Relaxed surfaces of Zr4PdGa (I422)

Miller indices refer to the conventional cell with roughly a = 6.8 Å, c = 5.3 Å. A slab's termination, or an adsorbate's site, needn't be the most stable one. Unless it was free, the lattice is the bulk crystal's, which may come from another functional.

A (211) slab (10 Ga, 10 Pd and 40 Zr atoms), relaxed in r2SCAN with the first 20 atoms held:
60
Lattice="5.4682 0 0 -2.2547 16.8876 0 0 0 28.1366" pbc="T T F"
Zr 3.054 8.159 12.011
Zr -0.808 16.603 12.011
Zr 4.341 5.225 12.185
Zr 0.479 13.669 12.185
Zr 1.461 3.065 12.507
Zr 3.068 11.509 12.507
Pd 0.32 7.648 12.755
Pd 1.926 16.092 12.755
Ga 2.894 1.116 14.068
Ga -0.968 9.56 14.068
Zr 1.752 5.699 14.316
Zr 3.359 14.143 14.316
Zr 4.341 3.54 14.638
Zr 0.479 11.983 14.638
Zr 0.16 0.605 14.812
Zr 1.767 9.049 14.812
Zr 4.355 6.889 15.134
Zr 0.493 15.333 15.134
Pd 1.607 3.029 15.382
Pd 3.213 11.472 15.382
Pd -2.234 16.774 7.724
Ga 4.175 1.94 8.77
Ga 0.358 10.311 8.799
Zr -0.811 14.936 9.227
Zr 3.054 6.523 9.258
Zr 1.404 1.342 9.544
Zr 0.17 4.321 9.525
Zr 1.783 12.71 9.536
Zr 3.067 9.831 9.621
Pd 2.869 3.862 9.862
Pd -0.975 12.271 9.865
Zr 1.882 16.146 9.916
Zr 0.211 7.66 9.954
Ga 1.626 5.701 11.487
Ga 3.234 14.143 11.476
Zr 4.314 1.938 11.664
Zr 0.44 10.366 11.679
Ga 0.287 4.943 16.671
Ga 1.883 13.39 16.665
Zr 3.067 1.083 16.984
Zr -0.808 9.516 16.983
Zr 1.837 7.351 17.271
Zr -2.034 15.785 17.269
Zr 3.017 4.377 17.44
Zr -0.852 12.818 17.424
Zr 0.181 2.264 17.816
Zr 1.79 10.695 17.786
Pd 4.547 6.859 18.051
Pd 0.657 15.313 18.051
Ga 1.623 0.33 19.43
Ga 3.25 8.766 19.43
Zr 0.46 4.814 19.458
Zr 1.977 13.251 19.452
Zr 3.007 2.727 19.762
Zr -0.813 11.191 19.817
Zr 2.124 16.755 19.813
Zr 0.549 8.307 19.866
Zr 3.013 6.01 20.126
Zr -0.897 14.439 20.105
Pd 1.847 10.721 20.66

A (213) slab (7 Ga, 7 Pd and 28 Zr atoms), relaxed in r2SCAN with the first 18 atoms held:
42
Lattice="5.4682 0 0 1.2872 14.5309 0 0 0 24.9237" pbc="T T F"
Pd 4.181 4.35 10.553
Zr 1.447 5.241 10.698
Zr 2.748 1.874 10.884
Zr 5.614 11.545 10.986
Zr 1.447 8.179 11.173
Ga 4.181 9.07 11.317
Pd 4.181 13.79 12.08
Zr 0.16 0.15 12.224
Zr 2.748 11.315 12.411
Zr 4.327 6.455 12.513
Zr 5.628 3.088 12.699
Ga 2.894 3.979 12.844
Pd 2.894 8.7 13.607
Zr 5.628 9.591 13.751
Zr 1.461 6.224 13.938
Zr 3.04 1.364 14.039
Zr 5.628 12.529 14.226
Ga 2.894 13.42 14.37
Pd 1.348 14.419 7.499
Zr 2.817 0.844 7.804
Zr 5.333 12.155 8.02
Ga 5.46 4.738 8.224
Zr 1.267 7.281 8.225
Zr 2.746 3.826 8.31
Pd 5.406 9.521 8.88
Zr 2.653 10.285 9.235
Zr 5.586 2.058 9.315
Zr 3.962 6.943 9.457
Zr 2.709 13.264 9.63
Ga 5.448 14.165 9.876
Pd 1.586 3.58 15.162
Zr 4.354 4.494 15.211
Zr 3.094 10.827 15.445
Zr 0.124 1.048 15.555
Zr 4.403 7.444 15.635
Ga 1.671 8.323 16.004
Zr 5.755 10.675 16.737
Zr 4.327 13.834 16.691
Pd 1.587 13.003 16.775
Zr 1.729 5.614 16.856
Zr 2.959 2.304 17.057
Ga 5.65 3.283 17.471

A (312) slab (7 Ga, 7 Pd and 28 Zr atoms), relaxed in r2SCAN with the first 16 atoms held:
42
Lattice="5.4682 0 0 0.3196 13.3251 0 0 0 26.6541" pbc="T T F"
Zr 4.355 12.112 11.348
Zr 1.447 0.968 11.458
Zr 0.16 3.879 11.866
Zr 3.04 6.059 11.977
Pd 2.894 3.231 12.495
Ga 0.32 9.894 12.495
Zr 0.174 7.065 13.013
Zr 3.054 9.246 13.123
Zr 1.767 12.157 13.531
Zr 4.327 1.012 13.641
Ga 1.607 4.846 14.16
Pd 4.501 11.509 14.16
Zr 1.461 2.018 14.678
Zr 4.341 4.199 14.788
Zr 3.054 7.11 15.196
Zr 0.465 9.29 15.306
Ga 1.557 11.738 7.485
Zr 1.461 9.056 8.25
Zr 4.279 11.143 8.259
Zr 2.735 0.63 8.655
Pd 5.458 0.12 8.935
Zr 0.183 2.841 8.85
Ga 2.863 6.628 9.085
Zr 2.829 3.798 9.734
Zr 5.574 6.017 9.854
Zr 4.266 8.967 10.234
Zr 1.746 11.204 10.334
Pd 1.56 8.269 10.77
Ga 4.205 1.573 10.86
Ga 3.214 13.148 15.773
Pd 0.331 6.482 15.87
Zr 3.039 10.353 16.371
Zr 0.486 12.551 16.424
Zr 4.296 2.065 16.81
Zr 1.747 4.205 16.896
Pd 1.529 1.472 17.601
Ga 4.493 8.103 17.57
Zr 4.305 5.242 17.755
Zr 1.786 7.591 17.932
Zr 0.482 10.392 18.357
Zr 3.281 12.587 18.424
Pd 3.163 9.913 19.13

A (213) slab (7 Ga, 7 Pd and 28 Zr atoms), relaxed in r2SCAN with the first 18 atoms held:
42
Lattice="5.4682 0 0 1.2872 14.5309 0 0 0 25.5857" pbc="T T F"
Zr 1.433 7.196 10.553
Zr 2.734 3.829 10.74
Ga 5.468 4.72 10.884
Pd 5.468 9.44 11.648
Zr 2.734 10.331 11.792
Zr 4.035 6.965 11.979
Zr 5.614 2.105 12.08
Zr 2.734 13.269 12.267
Ga 5.468 14.161 12.411
Pd 4.181 4.35 13.175
Zr 1.447 5.241 13.319
Zr 2.748 1.874 13.506
Zr 5.614 11.545 13.607
Zr 1.447 8.179 13.794
Ga 4.181 9.07 13.938
Pd 4.181 13.79 14.701
Zr 0.16 0.15 14.845
Zr 2.748 11.315 15.032
Ga 1.195 0.379 7.722
Zr 2.559 2.841 7.789
Zr 5.205 14.189 7.902
Pd 1.277 5.123 8.516
Zr 3.995 5.873 8.867
Zr 5.205 2.608 9.033
Zr 2.685 12.361 9.18
Ga 1.326 9.822 9.325
Zr 4.059 8.928 9.392
Pd 6.689 14.494 10.082
Zr 2.631 0.903 10.283
Zr 5.288 12.039 10.473
Zr 4.318 6.483 15.152
Zr 5.631 3.171 15.319
Ga 2.894 4.014 15.404
Zr 5.636 9.571 16.221
Pd 2.851 8.668 16.341
Zr 3.121 1.454 16.542
Zr 1.482 6.205 16.466
Zr 5.613 12.655 16.668
Ga 2.909 13.48 17.037
Zr 4.252 4.421 17.745
Zr 0.263 1.319 17.813
Pd 1.56 3.726 17.792
